Relaxed structures: Pmmn TaNi3(001) on Fm-3m Co(111)

1 cell of TaNi3(001) on 4 of Co(111), with [100] along [1-21]; the film is strained by +2.2% and −1.8% in the plane and +0.0% along its normal. The learned potential PET-MAD placed the film on the substrate, for up to three pairs of terminations. DFT then relaxed up to 6 Å on each side of the interface, with the rest of the substrate held and the rest of the film rigid, and the same atoms of each slab alone.

The interface (24 Co, 18 Ni and 6 Ta atoms), relaxed in r2SCAN+rVV10:
48
Lattice="0 4.2894 0 -4.953 0 0 0 0 38.4" pbc="T T F"
Co -3.715 0.715 7.347
Co -1.238 0.715 7.347
Co -2.477 2.86 7.347
Co 0 2.86 7.347
Co -2.477 1.43 9.369
Co 0 1.43 9.369
Co -3.715 3.575 9.369
Co -1.238 3.575 9.369
Co -2.477 0 11.391
Co 0 0 11.391
Co -3.715 2.145 11.391
Co -1.238 2.145 11.391
Co -3.715 0.719 13.391
Co -1.238 0.718 13.392
Co -2.477 2.869 13.406
Co 0 2.869 13.406
Co -2.475 1.437 15.394
Co -0.001 1.437 15.394
Co -3.715 3.598 15.438
Co -1.238 3.6 15.438
Co -3.715 2.138 17.35
Co -1.238 2.146 17.376
Co -2.471 0.047 17.468
Co -0.006 0.047 17.468
Ni -2.471 2.798 19.307
Ni -0.005 2.798 19.307
Ni -1.238 0.66 19.703
Ta -3.715 0.654 19.948
Ta -1.238 2.832 21.434
Ni -3.714 2.828 21.505
Ni -4.951 0.693 22.191
Ni -2.477 0.693 22.191
Ni -4.941 2.846 23.643
Ni -2.488 2.846 23.643
Ni -1.238 0.702 24.356
Ta -3.714 0.703 24.49
Ta -1.238 2.847 25.836
Ni -3.715 2.848 25.969
Ni -2.476 0.702 26.688
Ni -0.002 0.704 26.688
Ni -2.47 2.848 28.118
Ni -0.003 2.847 28.119
Ni -1.238 0.702 28.805
Ta -3.714 0.704 28.979
Ta -1.235 2.844 30.304
Ni -3.712 2.847 30.455
Ni -4.936 0.7 31.102
Ni -2.49 0.701 31.103

The strained slab of Pmmn TaNi3(001) alone (18 Ni and 6 Ta atoms), relaxed in r2SCAN+rVV10:
24
Lattice="0 4.2894 0 -4.953 0 0 0 0 25.6" pbc="T T F"
Ni -2.468 2.85 6.844
Ni -0.008 2.85 6.844
Ni -1.238 0.706 7.445
Ta -3.714 0.706 7.686
Ta -1.238 2.85 8.966
Ni -3.714 2.85 9.143
Ni -2.474 0.706 9.84
Ni -0.002 0.706 9.841
Ni -4.95 2.851 11.262
Ni -2.478 2.851 11.262
Ni -1.238 0.705 11.993
Ta -3.714 0.706 12.126
Ta -1.238 2.85 13.473
Ni -3.715 2.852 13.606
Ni -2.475 0.706 14.325
Ni -0.001 0.707 14.325
Ni -2.47 2.851 15.755
Ni -0.003 2.851 15.756
Ni -1.237 0.705 16.442
Ta -3.714 0.707 16.615
Ta -1.235 2.848 17.941
Ni -3.712 2.85 18.092
Ni -4.936 0.703 18.739
Ni -2.49 0.704 18.739
